Relaxed structures from a DFT study of interstitial H near the interface of SiO2 on the polar faces of 4H-SiC

They can include metastable forms and reference structures, such as a clean host or a free molecule. Learned potentials proposed many of the starting structures, and made any amorphous part.

A periodic cell (C91H9O63Si120, net moment 1 μB), relaxed in r2SCAN:
283
Lattice="11.0972 0 0 -0.4268 11.089 0 -0.8096 0.6209 25.9901" pbc="T T T"
C 4.063 4.636 0.495
C 4.933 1.635 0.637
C 3.174 7.625 0.62
C 10.852 0.111 0.75
C 7.962 1.041 0.724
C 1.887 2.382 0.746
C 0.974 5.301 0.716
C 6.161 6.863 0.69
C 8.279 9.026 0.691
C 2.319 10.559 0.745
C 10.015 3.051 0.772
C 7.034 3.889 0.765
C 9.185 6.066 0.803
C 0.185 8.288 0.79
C 5.305 9.815 0.771
Si 3.626 2.898 1.224
Si 2.755 5.853 1.161
Si 6.598 2.175 1.337
Si 5.74 5.129 1.284
Si 7.856 7.32 1.343
Si 4.88 8.085 1.324
Si 1.897 8.818 1.332
Si 7.035 10.32 1.26
Si 1.461 0.661 1.367
Si 0.607 3.578 1.372
Si 8.739 4.316 1.379
Si -0.224 6.584 1.424
Si 9.985 9.499 1.366
Si 4.035 11.042 1.351
Si 9.634 1.364 1.483
C 2.751 5.842 3.115
C 1.469 0.668 3.246
C 6.595 2.15 3.223
C 3.62 2.898 3.15
C 0.619 3.608 3.25
C 5.729 5.11 3.184
C 7.877 7.318 3.224
C 4.88 8.071 3.206
C 1.906 8.804 3.22
C 10.001 9.52 3.247
C 7.035 10.311 3.179
C 4.035 11.035 3.229
C 9.603 1.387 3.317
C 8.736 4.355 3.251
C -0.221 6.571 3.277
Si 3.185 1.178 3.845
Si 5.31 3.385 3.831
Si 2.341 4.125 3.811
Si 7.439 5.593 3.845
Si 4.449 6.34 3.814
Si 1.497 7.071 3.842
Si 6.593 8.57 3.828
Si 6.172 0.428 3.85
Si 0.211 1.895 3.91
Si 8.299 2.631 3.88
Si 10.446 4.843 3.882
Si 9.583 7.803 3.879
Si 3.607 9.306 3.855
Si 0.62 10.026 3.869
Si 8.727 10.75 3.888
C 6.17 0.416 5.743
C 3.183 1.173 5.747
C 5.312 3.378 5.731
C 2.342 4.124 5.723
C 7.442 5.595 5.736
C 4.454 6.342 5.718
C 1.493 7.073 5.737
C 6.59 8.564 5.726
C 3.607 9.303 5.749
C 0.2 1.897 5.784
C 8.297 2.631 5.761
C 10.443 4.849 5.761
C 9.585 7.807 5.76
C 0.622 10.03 5.762
C 8.724 10.754 5.768
Si 1.481 0.668 6.395
Si 9.579 1.395 6.38
Si 6.585 2.136 6.37
Si 3.612 2.892 6.377
Si 0.639 3.628 6.375
Si 8.727 4.36 6.367
Si 5.729 5.108 6.351
Si 2.762 5.843 6.374
Si -0.217 6.578 6.366
Si 7.865 7.326 6.357
Si 4.885 8.066 6.364
Si 1.907 8.798 6.381
Si 10.012 9.532 6.39
Si 7.015 10.277 6.388
Si 4.035 11.027 6.379
C 8.73 4.359 8.244
C 5.726 5.109 8.233
C -0.214 6.583 8.243
C 7.862 7.333 8.232
C 1.478 0.671 8.286
C 9.576 1.392 8.253
C 6.58 2.127 8.253
C 3.612 2.887 8.278
C 0.642 3.629 8.254
C 2.758 5.842 8.272
C 4.886 8.065 8.258
C 1.905 8.799 8.271
C 10.013 9.537 8.272
C 7.014 10.28 8.279
C 4.032 11.024 8.274
Si 10.037 3.108 8.85
Si 6.991 3.858 8.836
Si 9.161 6.115 8.831
Si 7.873 0.918 8.915
Si 4.881 1.653 8.932
Si 1.908 2.402 8.92
Si 4.033 4.61 8.912
Si 1.051 5.348 8.908
Si 6.163 6.828 8.882
Si 3.186 7.567 8.913
Si 0.197 8.303 8.899
Si 8.3 9.047 8.898
Si 5.305 9.788 8.913
Si 2.331 10.524 8.91
Si -0.665 11.266 8.904
C 10.047 3.096 10.713
C 6.983 3.846 10.689
C 9.154 6.124 10.679
C 7.874 0.917 10.822
C 1.905 2.41 10.829
C 4.035 4.611 10.822
C 1.048 5.345 10.82
C 6.161 6.815 10.772
C 3.193 7.571 10.81
C 0.193 8.297 10.794
C 8.309 9.05 10.788
C 5.296 9.798 10.81
C 2.323 10.526 10.802
C -0.669 11.275 10.8
C 4.877 1.654 10.865
Si 8.729 4.361 11.107
Si 1.469 0.676 11.41
Si 9.58 1.423 11.448
Si 6.606 2.159 11.447
Si 5.769 5.091 11.388
Si 2.765 5.851 11.449
Si -0.266 6.562 11.398
Si 7.854 7.323 11.399
Si 1.901 8.796 11.417
Si 10.013 9.543 11.397
Si 7.011 10.249 11.445
Si 3.598 2.904 11.496
Si 0.601 3.624 11.455
Si 4.928 8.069 11.46
Si 4.018 11.001 11.471
C 8.737 4.334 12.834
C 1.474 0.676 13.272
C 5.812 5.082 13.276
C -0.286 6.533 13.31
C 7.922 7.238 13.313
C 1.87 8.798 13.301
C 10.009 9.556 13.279
C 7.029 10.327 13.347
C 9.586 1.452 13.434
C 6.615 2.18 13.391
C 0.563 3.626 13.415
C 2.777 5.855 13.36
C 4.857 8.042 13.396
C 4.018 10.982 13.403
C 3.579 2.921 13.465
Si 6.629 8.529 13.596
Si 7.636 5.422 13.818
Si 8.356 2.873 13.888
Si 10.193 4.789 13.861
Si 4.541 6.296 13.925
Si 1.421 7.071 13.9
Si 9.596 7.81 13.859
Si 0.614 10.045 13.891
Si 8.733 10.788 13.94
Si 6.163 0.441 13.967
Si 3.161 1.148 13.964
Si 0.225 1.876 13.995
Si 5.343 3.416 13.963
Si 2.244 4.195 14.042
Si 3.542 9.219 14.035
C 8.719 4.387 15.163
H 1.268 7.15 15.35
O 9.526 7.941 15.501
O 0.668 10.21 15.544
O 6.056 0.397 15.595
O 2.96 1.025 15.601
O 5.504 3.619 15.603
O 4.791 6.168 15.56
O 8.76 10.539 15.587
O 0.43 1.661 15.663
O 1.999 4.485 15.666
O 3.356 8.965 15.673
O 7.021 8.577 15.762
Si 1.533 0.547 16.227
H 8.701 4.423 16.249
Si 8.594 9.05 16.201
H 6.343 9.151 16.155
Si 5.186 4.915 16.521
Si 6.208 0.753 17.149
H 10.396 1.762 17.087
Si 2.404 5.136 17.1
O 2.458 6.755 17.107
Si 3.091 8.25 17.122
O 7.432 1.784 17.326
O 3.885 4.571 17.42
O 6.28 5.289 17.65
O 4.871 1.432 17.767
O 4.562 8.184 17.801
O 8.859 8.998 17.768
O 6.079 10.374 17.827
O 1.225 11.502 17.831
O 10.003 1.526 17.941
O 2.109 9.107 18.084
O 1.501 4.589 18.328
Si 8.601 2.155 18.386
O 8.72 3.776 18.522
O 8.963 6.492 18.703
Si 5.584 9.067 18.675
Si 1.483 10.329 18.948
Si 8.432 8.001 18.972
O 6.816 8.096 19.046
Si 4.552 2.221 19.156
Si 5.886 5.042 19.243
O 2.992 2.609 19.284
O 5.5 3.483 19.4
Si 8.705 5.083 19.484
Si 1.88 3.713 19.653
H 4.834 5.934 19.719
O 0.071 10.015 19.66
O 8.157 1.442 19.773
O 4.869 9.579 20.003
O 7.228 5.244 20.129
O 0.524 3.005 20.192
O 2.51 10.677 20.177
O 4.968 1.18 20.312
O 9.067 8.577 20.325
O 9.802 4.878 20.644
Si 4.055 10.784 20.694
Si -0.989 9.701 20.841
O 2.433 4.662 20.875
Si 8.669 1.171 21.279
Si -0.516 3.611 21.294
O 9.261 10.996 21.313
O 9.517 2.486 21.718
O 1.051 6.71 21.748
O -0.206 9.048 22.097
O 7.35 0.932 22.207
Si 1.653 5.26 22.173
O 4.516 10.677 22.241
O 0.412 4.227 22.493
Si 0.201 7.644 22.764
Si 5.628 11.532 23.077
O 9.966 6.805 23.196
O 2.535 5.524 23.502
O 5.23 1.586 23.832
O 8.837 4.462 24.086
O 1.149 7.907 24.054
O 4.098 3.704 24.212
O 9.768 2.034 24.304
O 5.084 5.991 24.302
O 3.941 8.183 24.26
O 6.679 8.25 24.266
O 2.385 10.112 24.321
O 8.711 10.377 24.32
O 6.165 10.657 24.308
O 0.002 11.242 24.32
O 2.628 1.579 24.352
Si 9.591 5.88 24.464
Si 3.68 5.181 24.602
Si 4.074 2.21 24.746
Si 5.326 7.514 24.813
Si 2.447 8.56 24.765
Si 7.322 9.67 24.831
Si 1.501 11.318 24.894
Si 9.635 11.628 24.878
Si 8.802 3.124 25.036
O 7.45 2.141 25.314
O -0.092 5.666 25.275
O 8.546 6.765 25.343
H 0.995 3.015 25.64
H 6.257 4.498 25.661
H -0.645 8.863 25.685
H 4.462 10.445 25.669

A periodic cell (C91H9O63Si120, net moment 1 μB), relaxed in r2SCAN:
283
Lattice="11.0972 0 0 -0.4268 11.089 0 -0.8096 0.6209 25.9901" pbc="T T T"
C 4.057 4.641 0.496
C 4.929 1.64 0.638
C 3.168 7.63 0.62
C 7.957 1.046 0.726
C 1.882 2.387 0.748
C 0.968 5.306 0.718
C 6.155 6.868 0.691
C 8.272 9.032 0.692
C 2.314 10.565 0.746
C 10.846 0.117 0.751
C 10.01 3.056 0.774
C 7.029 3.894 0.767
C 9.18 6.071 0.805
C 0.179 8.293 0.792
C 5.3 9.82 0.773
Si 3.621 2.903 1.225
Si 2.75 5.858 1.163
Si 6.593 2.18 1.339
Si 5.735 5.134 1.286
Si 7.85 7.325 1.344
Si 4.875 8.09 1.326
Si 1.892 8.823 1.333
Si 7.029 10.326 1.263
Si 1.455 0.666 1.368
Si 0.602 3.584 1.374
Si 8.734 4.322 1.382
Si -0.229 6.589 1.426
Si 9.979 9.504 1.367
Si 4.03 11.047 1.352
Si 9.629 1.37 1.485
C 2.746 5.847 3.118
C 1.463 0.673 3.248
C 6.59 2.156 3.226
C 3.615 2.903 3.153
C 5.724 5.116 3.186
C 7.871 7.323 3.225
C 4.874 8.076 3.209
C 1.9 8.809 3.221
C 9.995 9.526 3.248
C 7.03 10.316 3.183
C 4.03 11.04 3.23
C 9.597 1.393 3.32
C 0.613 3.614 3.253
C 8.731 4.36 3.254
C -0.227 6.576 3.279
Si 3.18 1.183 3.846
Si 5.305 3.391 3.834
Si 2.334 4.129 3.815
Si 7.434 5.598 3.849
Si 4.444 6.344 3.817
Si 1.491 7.076 3.843
Si 6.588 8.575 3.83
Si 6.166 0.435 3.853
Si 0.205 1.9 3.913
Si 8.294 2.637 3.885
Si 10.44 4.848 3.886
Si 9.577 7.808 3.88
Si 3.602 9.311 3.856
Si 0.614 10.031 3.869
Si 8.722 10.757 3.891
C 6.165 0.425 5.746
C 3.179 1.177 5.747
C 5.308 3.385 5.735
C 2.335 4.128 5.728
C 7.437 5.6 5.741
C 4.449 6.346 5.721
C 1.485 7.078 5.74
C 6.586 8.569 5.73
C 0.195 1.902 5.788
C 8.292 2.638 5.766
C 10.436 4.854 5.766
C 9.579 7.812 5.762
C 3.601 9.309 5.75
C 0.616 10.034 5.762
C 8.72 10.763 5.773
Si 1.477 0.673 6.394
Si 9.574 1.404 6.389
Si 6.581 2.146 6.377
Si 3.607 2.896 6.378
Si 0.63 3.632 6.384
Si 8.722 4.366 6.376
Si 5.726 5.113 6.359
Si 2.755 5.848 6.374
Si -0.225 6.582 6.371
Si 7.862 7.33 6.362
Si 4.879 8.072 6.362
Si 1.9 8.803 6.381
Si 10.007 9.537 6.39
Si 7.01 10.285 6.387
Si 4.031 11.033 6.382
C 5.723 5.113 8.245
C -0.225 6.585 8.25
C 7.86 7.336 8.24
C 1.475 0.674 8.28
C 9.573 1.404 8.265
C 6.578 2.14 8.262
C 3.608 2.889 8.274
C 0.631 3.632 8.266
C 8.723 4.365 8.253
C 2.749 5.848 8.268
C 4.879 8.071 8.255
C 1.898 8.803 8.272
C 10.008 9.541 8.272
C 7.008 10.289 8.276
C 4.029 11.03 8.279
Si 9.153 6.109 8.849
Si 7.868 0.927 8.914
Si 4.881 1.662 8.938
Si 1.905 2.404 8.917
Si 10.021 3.124 8.881
Si 6.997 3.867 8.86
Si 4.021 4.613 8.907
Si 1.044 5.353 8.911
Si 6.156 6.838 8.879
Si 3.178 7.571 8.904
Si 0.189 8.303 8.902
Si 8.293 9.058 8.89
Si 5.302 9.793 8.908
Si 2.325 10.529 8.909
Si -0.666 11.272 8.902
C 6.987 3.861 10.72
C 9.149 6.116 10.708
C 7.872 0.932 10.824
C 1.906 2.406 10.814
C 10.025 3.119 10.757
C 4.018 4.614 10.803
C 1.042 5.349 10.818
C 6.153 6.84 10.771
C 3.178 7.573 10.81
C 0.183 8.292 10.797
C 8.291 9.063 10.777
C 5.302 9.793 10.814
C 2.323 10.528 10.799
C -0.667 11.276 10.789
C 4.884 1.661 10.871
Si 8.708 4.375 11.24
Si 1.468 0.68 11.408
Si 5.746 5.102 11.381
Si 2.752 5.848 11.448
Si -0.267 6.553 11.425
Si 7.869 7.318 11.369
Si 4.884 8.067 11.43
Si 1.887 8.805 11.416
Si 10.009 9.547 11.39
Si 7.014 10.293 11.416
Si 9.586 1.421 11.453
Si 6.612 2.175 11.48
Si 3.594 2.907 11.493
Si 0.611 3.622 11.456
Si 4.016 11.01 11.473
C 8.68 4.397 12.994
C 5.749 5.098 13.229
C 7.876 7.334 13.244
C 1.472 0.679 13.267
C -0.296 6.515 13.337
C 1.87 8.802 13.293
C 10.012 9.547 13.271
C 7.007 10.299 13.327
C 9.593 1.419 13.39
C 6.64 2.184 13.423
C 0.601 3.617 13.365
C 2.763 5.873 13.36
C 4.893 8.067 13.383
C 4.016 10.99 13.397
C 3.588 2.922 13.458
Si 9.58 7.803 13.833
Si 6.629 8.554 13.819
Si 10.232 4.717 13.948
Si 7.515 5.536 13.905
Si 4.525 6.303 13.902
Si 1.404 7.08 13.906
Si 0.614 10.051 13.883
Si 8.732 10.775 13.895
Si 6.154 0.454 13.972
Si 3.155 1.155 13.957
Si 0.213 1.889 13.993
Si 8.438 2.853 13.994
Si 5.353 3.429 13.952
Si 2.25 4.193 14.025
Si 3.54 9.237 14.019
C 9.294 3.869 15.325
H 1.267 7.175 15.355
O 4.817 6.229 15.546
O 9.5 7.932 15.483
O 0.654 10.203 15.539
O 8.671 10.506 15.55
O 6.058 0.396 15.595
O 2.961 1.012 15.592
O 5.494 3.645 15.588
O 2.003 4.492 15.649
O 6.932 8.562 15.641
O 3.341 8.962 15.645
O 0.433 1.649 15.653
H 6.486 7.815 16.088
Si 1.53 0.542 16.216
Si 8.572 9.034 16.174
H 9.553 3.708 16.361
Si 5.216 4.95 16.497
Si 6.203 0.758 17.148
H 10.373 1.773 17.078
Si 2.415 5.147 17.08
O 2.463 6.769 17.094
Si 3.096 8.262 17.102
O 7.415 1.801 17.328
O 3.904 4.605 17.388
O 4.854 1.447 17.736
O 6.276 5.348 17.652
O 4.587 8.203 17.744
O 8.758 8.966 17.735
O 1.217 11.501 17.822
O 9.987 1.526 17.933
O 6.085 10.425 17.892
O 2.135 9.123 18.083
O 1.516 4.607 18.314
Si 8.585 2.155 18.387
O 8.703 3.77 18.564
O 8.939 6.498 18.724
Si 5.565 9.098 18.663
Si 1.48 10.336 18.942
Si 8.387 7.995 18.986
Si 4.545 2.229 19.128
O 6.773 8.094 19.055
Si 5.866 5.059 19.237
O 2.985 2.62 19.272
O 5.491 3.495 19.369
Si 8.681 5.086 19.503
Si 1.878 3.729 19.641
O 0.062 10.001 19.637
H 4.804 5.938 19.719
O 8.154 1.428 19.771
O 4.803 9.558 19.987
O 7.2 5.258 20.138
O 0.511 3.035 20.173
O 2.483 10.704 20.183
O 4.964 1.181 20.28
O 9.036 8.613 20.308
O 9.781 4.9 20.664
Si 4.037 10.794 20.68
Si -0.993 9.711 20.829
O 2.434 4.668 20.871
Si 8.67 1.176 21.276
Si -0.525 3.626 21.288
O 9.277 11.011 21.318
O 9.513 2.496 21.711
O 1.049 6.711 21.746
O -0.215 9.042 22.08
O 7.354 0.938 22.21
Si 1.652 5.261 22.17
O 4.515 10.693 22.223
O 0.411 4.229 22.488
Si 0.197 7.646 22.759
Si 5.625 11.539 23.07
O 9.963 6.809 23.197
O 2.532 5.527 23.501
O 5.226 1.589 23.831
O 1.143 7.917 24.049
O 8.833 4.467 24.088
O 4.096 3.708 24.214
O 9.763 2.039 24.305
O 5.079 5.995 24.304
O 3.936 8.188 24.261
O 6.675 8.253 24.27
O 2.382 10.119 24.323
O 8.705 10.383 24.322
O 6.157 10.657 24.301
O -0.003 11.245 24.322
O 2.623 1.585 24.354
Si 9.588 5.886 24.465
Si 3.676 5.186 24.603
Si 4.072 2.213 24.746
Si 5.32 7.519 24.815
Si 2.442 8.566 24.763
Si 7.314 9.676 24.83
Si 1.496 11.323 24.895
Si 9.629 11.633 24.878
Si 8.797 3.129 25.037
O 7.446 2.145 25.317
O -0.096 5.672 25.277
O 8.543 6.77 25.345
H 0.99 3.021 25.643
H 6.252 4.503 25.663
H -0.651 8.867 25.687
H 4.459 10.451 25.671

A periodic cell (C91H9O63Si120, charge +1), relaxed in r2SCAN:
283
Lattice="11.0972 0 0 -0.4268 11.089 0 -0.8096 0.6209 25.9901" pbc="T T T"
C 4.065 4.634 0.495
C 4.936 1.632 0.634
C 3.176 7.624 0.619
C 10.853 0.111 0.749
C 7.963 1.04 0.723
C 1.889 2.381 0.746
C 0.975 5.3 0.715
C 6.162 6.862 0.69
C 8.28 9.026 0.691
C 2.321 10.559 0.744
C 10.016 3.05 0.771
C 7.036 3.888 0.766
C 9.186 6.065 0.803
C 0.186 8.287 0.791
C 5.307 9.814 0.771
Si 3.629 2.896 1.22
Si 2.757 5.852 1.157
Si 6.599 2.174 1.335
Si 5.742 5.129 1.283
Si 7.857 7.32 1.34
Si 4.881 8.084 1.322
Si 1.899 8.817 1.329
Si 7.036 10.32 1.256
Si 4.036 11.041 1.347
Si 1.462 0.66 1.364
Si 0.608 3.577 1.369
Si 8.74 4.316 1.377
Si -0.222 6.584 1.422
Si 9.987 9.498 1.364
Si 9.636 1.364 1.48
C 2.751 5.841 3.115
C 1.469 0.666 3.248
C 6.595 2.149 3.224
C 3.621 2.896 3.151
C 5.73 5.109 3.185
C 7.877 7.317 3.225
C 4.88 8.07 3.208
C 1.906 8.803 3.221
C 10.001 9.519 3.248
C 7.035 10.309 3.18
C 4.035 11.034 3.229
C 9.603 1.386 3.318
C 0.619 3.607 3.25
C 8.737 4.354 3.252
C -0.221 6.57 3.278
Si 6.172 0.427 3.847
Si 3.185 1.177 3.842
Si 5.31 3.384 3.829
Si 2.341 4.123 3.807
Si 7.439 5.592 3.842
Si 4.449 6.339 3.811
Si 1.497 7.07 3.838
Si 6.593 8.569 3.824
Si 0.211 1.894 3.906
Si 8.299 2.63 3.877
Si 10.446 4.842 3.879
Si 9.583 7.802 3.876
Si 3.607 9.305 3.851
Si 0.619 10.025 3.866
Si 8.727 10.749 3.884
C 6.168 0.415 5.744
C 5.311 3.378 5.735
C 2.341 4.123 5.725
C 7.441 5.593 5.738
C 4.452 6.34 5.72
C 1.492 7.071 5.739
C 6.589 8.563 5.728
C 3.182 1.171 5.75
C 0.199 1.895 5.786
C 8.296 2.63 5.762
C 10.442 4.847 5.762
C 9.584 7.805 5.762
C 3.606 9.302 5.75
C 0.62 10.028 5.765
C 8.723 10.753 5.77
Si 5.728 5.108 6.349
Si 1.48 0.667 6.392
Si 9.578 1.394 6.375
Si 6.584 2.136 6.365
Si 3.611 2.891 6.374
Si 0.638 3.627 6.371
Si 8.727 4.359 6.363
Si 2.76 5.841 6.369
Si -0.218 6.576 6.361
Si 7.864 7.325 6.351
Si 4.883 8.065 6.357
Si 1.905 8.797 6.377
Si 10.009 9.53 6.387
Si 7.014 10.276 6.382
Si 4.035 11.025 6.376
C 8.728 4.357 8.248
C 5.723 5.109 8.239
C -0.216 6.581 8.245
C 7.86 7.331 8.234
C 1.475 0.67 8.288
C 9.574 1.391 8.255
C 6.578 2.126 8.255
C 3.609 2.885 8.28
C 0.641 3.628 8.256
C 2.755 5.84 8.274
C 4.882 8.063 8.259
C 1.902 8.797 8.274
C 10.008 9.535 8.278
C 7.012 10.279 8.281
C 4.031 11.021 8.28
Si 10.036 3.106 8.846
Si 6.99 3.857 8.831
Si 9.159 6.113 8.822
Si 7.871 0.918 8.906
Si 4.879 1.653 8.929
Si 1.906 2.401 8.918
Si 4.029 4.608 8.908
Si 1.049 5.346 8.905
Si 6.16 6.829 8.875
Si 3.182 7.565 8.903
Si 0.193 8.301 8.894
Si 8.294 9.045 8.892
Si 5.304 9.785 8.906
Si 2.327 10.523 8.907
Si -0.667 11.266 8.902
C 10.046 3.095 10.715
C 6.98 3.846 10.689
C 9.157 6.118 10.68
C 7.873 0.922 10.828
C 1.901 2.409 10.832
C 4.03 4.609 10.824
C 1.045 5.343 10.825
C 6.159 6.828 10.781
C 3.181 7.566 10.816
C 0.186 8.295 10.794
C 8.29 9.044 10.798
C 5.303 9.785 10.82
C 2.321 10.525 10.803
C -0.674 11.273 10.803
C 4.875 1.652 10.866
Si 8.726 4.351 11.105
Si 1.467 0.676 11.41
Si 6.598 2.163 11.449
Si 5.763 5.088 11.382
Si -0.263 6.562 11.399
Si 7.875 7.297 11.372
Si 4.887 8.058 11.432
Si 1.888 8.801 11.414
Si 10.008 9.543 11.396
Si 7.013 10.28 11.422
Si 9.583 1.425 11.45
Si 3.593 2.901 11.498
Si 0.599 3.621 11.458
Si 2.757 5.843 11.453
Si 4.015 11.003 11.47
C 8.732 4.337 12.833
C 1.468 0.677 13.273
C 5.807 5.076 13.267
C -0.296 6.536 13.315
C 7.888 7.271 13.297
C 1.867 8.798 13.295
C 10.006 9.556 13.282
C 7.012 10.274 13.336
C 9.575 1.449 13.445
C 6.613 2.171 13.394
C 0.557 3.627 13.423
C 2.776 5.861 13.37
C 4.897 8.051 13.392
C 4.014 10.985 13.4
C 3.574 2.921 13.472
Si 7.622 5.424 13.806
Si 9.586 7.816 13.847
Si 6.628 8.522 13.849
Si 8.347 2.877 13.894
Si 10.186 4.79 13.865
Si 4.547 6.289 13.918
Si 1.414 7.076 13.909
Si 0.613 10.048 13.893
Si 8.722 10.777 13.925
Si 6.154 0.431 13.976
Si 3.154 1.148 13.968
Si 0.221 1.874 14.004
Si 5.338 3.409 13.965
Si 3.54 9.231 14.013
Si 2.239 4.198 14.055
C 8.707 4.407 15.162
H 1.259 7.16 15.359
O 9.478 7.931 15.495
O 0.65 10.207 15.547
O 6.076 0.39 15.6
O 2.956 1.01 15.602
O 5.515 3.631 15.597
O 4.848 6.196 15.554
O 3.343 8.963 15.636
O 8.677 10.504 15.574
O 0.431 1.659 15.667
O 1.993 4.509 15.673
O 6.929 8.536 15.652
Si 1.528 0.541 16.235
H 8.682 4.448 16.248
H 6.181 8.305 16.248
Si 8.555 9.034 16.202
Si 5.204 4.921 16.522
H 10.416 1.793 17.107
Si 2.415 5.157 17.107
O 2.51 6.779 17.106
Si 3.137 8.275 17.103
Si 6.233 0.767 17.154
O 7.448 1.814 17.306
O 3.894 4.582 17.401
O 4.881 1.448 17.741
O 6.287 5.311 17.654
O 4.678 8.241 17.659
O 8.746 8.966 17.759
O 1.22 11.489 17.834
O 10.007 1.526 17.942
O 6.132 10.436 17.906
O 2.208 9.138 18.105
O 1.515 4.624 18.336
Si 8.607 2.165 18.386
O 8.731 3.787 18.519
O 8.938 6.494 18.715
Si 5.59 9.116 18.682
Si 8.391 7.987 19.012
Si 1.493 10.328 18.96
Si 4.55 2.221 19.137
O 6.778 8.104 19.1
O 2.992 2.621 19.257
Si 5.886 5.041 19.251
O 5.501 3.482 19.382
Si 8.705 5.078 19.499
O 0.07 9.959 19.622
Si 1.888 3.726 19.655
H 4.829 5.934 19.716
O 8.157 1.454 19.768
O 4.75 9.55 19.956
O 7.225 5.236 20.139
O 0.528 3.02 20.18
O 2.463 10.713 20.217
O 4.96 1.169 20.284
O 9.054 8.587 20.33
O 9.805 4.884 20.652
Si 4.024 10.789 20.695
Si -0.978 9.698 20.834
O 2.449 4.661 20.88
Si 8.68 1.173 21.271
Si -0.507 3.614 21.296
O 9.286 11.007 21.285
O 9.526 2.488 21.712
O 1.058 6.707 21.747
O -0.197 9.044 22.086
O 7.364 0.924 22.199
Si 1.663 5.26 22.177
O 4.538 10.667 22.22
O 0.424 4.224 22.492
Si 0.207 7.642 22.763
Si 5.638 11.529 23.07
O 9.97 6.806 23.194
O 2.542 5.525 23.506
O 5.227 1.58 23.814
O 8.84 4.463 24.084
O 1.152 7.909 24.052
O 4.107 3.703 24.211
O 9.765 2.032 24.302
O 5.09 5.99 24.304
O 3.945 8.183 24.26
O 6.683 8.249 24.266
O 2.39 10.114 24.32
O 8.715 10.375 24.318
O 6.17 10.657 24.305
O 0.004 11.242 24.318
O 2.63 1.58 24.35
Si 9.593 5.882 24.462
Si 3.688 5.179 24.603
Si 4.079 2.207 24.739
Si 5.329 7.513 24.813
Si 2.451 8.561 24.762
Si 7.325 9.669 24.829
Si 1.504 11.318 24.891
Si 9.637 11.627 24.875
Si 8.801 3.125 25.033
O 7.448 2.142 25.314
O -0.09 5.666 25.274
O 8.549 6.765 25.344
H 0.997 3.013 25.64
H 6.258 4.498 25.662
H -0.644 8.862 25.685
H 4.463 10.444 25.669
